Relaxed crystal structures

Cu2SnSb2 (P63/mmc), relaxed in r2SCAN:
{"group": "P6_3/mmc", "cell": {"a": 4.039, "c": 14.852}, "sites": [["Cu", "4e", 0, 0, 0.1624], ["Sn", "2d", "1/3", "2/3", 0.75], ["Sb", "4f", "1/3", "2/3", 0.0753]]}

Cu2SnSb2 (P63/mmc), relaxed in r2SCAN:
{"group": "P6_3/mmc", "cell": {"a": 4.295, "c": 13.398}, "sites": [["Cu", "4f", "1/3", "2/3", 0.1535], ["Sn", "2b", 0, 0, 0.25], ["Sb", "4f", "1/3", "2/3", 0.9226]]}

Cu5Sn4Sb2 (P-3m1), relaxed in r2SCAN:
{"group": "P-3m1", "cell": {"a": 4.1, "c": 14.943}, "sites": [["Cu", "1a", 0, 0, 0], ["Cu", "2c", 0, 0, 0.1693], ["Cu", "2c", 0, 0, 0.3403], ["Sn", "2d", "1/3", "2/3", 0.0835], ["Sn", "2d", "1/3", "2/3", 0.7426], ["Sb", "2d", "1/3", "2/3", 0.4219]]}

Pt2Cu3Sn4Sb2 (P-3m1), relaxed in r2SCAN:
{"group": "P-3m1", "cell": {"a": 4.101, "c": 15.339}, "sites": [["Cu", "1a", 0, 0, 0], ["Pt", "2c", 0, 0, 0.1721], ["Cu", "2c", 0, 0, 0.3467], ["Sn", "2d", "1/3", "2/3", 0.0845], ["Sn", "2d", "1/3", "2/3", 0.7388], ["Sb", "2d", "1/3", "2/3", 0.4275]]}

Ni2Cu5Sn6Sb2 (P-3m1), relaxed in r2SCAN:
{"group": "P-3m1", "cell": {"a": 4.04, "c": 20.01}, "sites": [["Cu", "1a", 0, 0, 0], ["Cu", "2c", 0, 0, 0.1283], ["Ni", "2c", 0, 0, 0.2538], ["Cu", "2c", 0, 0, 0.3799], ["Sn", "2d", "1/3", "2/3", 0.0634], ["Sn", "2d", "1/3", "2/3", 0.8051], ["Sn", "2d", "1/3", "2/3", 0.313], ["Sb", "2d", "1/3", "2/3", 0.5552]]}

Ni2Cu5Sn6Bi2 (P-3m1), relaxed in r2SCAN:
{"group": "P-3m1", "cell": {"a": 4.054, "c": 20.534}, "sites": [["Cu", "1a", 0, 0, 0], ["Cu", "2c", 0, 0, 0.1248], ["Ni", "2c", 0, 0, 0.2468], ["Cu", "2c", 0, 0, 0.3685], ["Sn", "2d", "1/3", "2/3", 0.0617], ["Sn", "2d", "1/3", "2/3", 0.8101], ["Sn", "2d", "1/3", "2/3", 0.3046], ["Bi", "2d", "1/3", "2/3", 0.5618]]}

Ni2Cu5Sn4Ge2Sb2 (P-3m1), relaxed in r2SCAN:
{"group": "P-3m1", "cell": {"a": 3.953, "c": 19.952}, "sites": [["Cu", "1a", 0, 0, 0], ["Cu", "2c", 0, 0, 0.1308], ["Ni", "2c", 0, 0, 0.2584], ["Cu", "2c", 0, 0, 0.3777], ["Sn", "2d", "1/3", "2/3", 0.0646], ["Sn", "2d", "1/3", "2/3", 0.8002], ["Ge", "2d", "1/3", "2/3", 0.3102], ["Sb", "2d", "1/3", "2/3", 0.5548]]}

Ni2Cu5Sn4Sb4 (P-3m1), relaxed in r2SCAN:
{"group": "P-3m1", "cell": {"a": 4.058, "c": 20.18}, "sites": [["Cu", "1a", 0, 0, 0], ["Ni", "2c", 0, 0, 0.1258], ["Cu", "2c", 0, 0, 0.2502], ["Cu", "2c", 0, 0, 0.3783], ["Sn", "2d", "1/3", "2/3", 0.0662], ["Sb", "2d", "1/3", "2/3", 0.8185], ["Sn", "2d", "1/3", "2/3", 0.319], ["Sb", "2d", "1/3", "2/3", 0.5618]]}

CoCu6Sn6Sb2 (P-3m1), relaxed in r2SCAN:
{"group": "P-3m1", "cell": {"a": 4.067, "c": 20.089}, "sites": [["Co", "1a", 0, 0, 0], ["Cu", "2c", 0, 0, 0.1247], ["Cu", "2c", 0, 0, 0.2513], ["Cu", "2c", 0, 0, 0.3795], ["Sn", "2d", "1/3", "2/3", 0.0563], ["Sn", "2d", "1/3", "2/3", 0.8123], ["Sn", "2d", "1/3", "2/3", 0.317], ["Sb", "2d", "1/3", "2/3", 0.5598]]}

Ni2Cu5Sn4Sb4 (Cm), relaxed in r2SCAN:
{"group": "Cm", "cell": {"a": 13.952, "b": 8.139, "c": 5.055, "beta": 89.82}, "sites": [["Ni", "4b", 0.25, 0.2495, 0], ["Cu", "2a", 0.4993, 0, 0.0039], ["Cu", "2a", 0.0004, 0, 0.514], ["Cu", "2a", 0.5014, 0, 0.5038], ["Cu", "4b", 0.2493, 0.2505, 0.5029], ["Sn", "2a", 0.1646, 0, 0.2337], ["Sn", "2a", 0.6706, 0, 0.2437], ["Sn", "4b", 0.4176, 0.2617, 0.2342], ["Sb", "2a", 0.8332, 0, 0.7699], ["Sb", "2a", 0.3305, 0, 0.7587], ["Sb", "4b", 0.083, 0.2437, 0.7716]]}
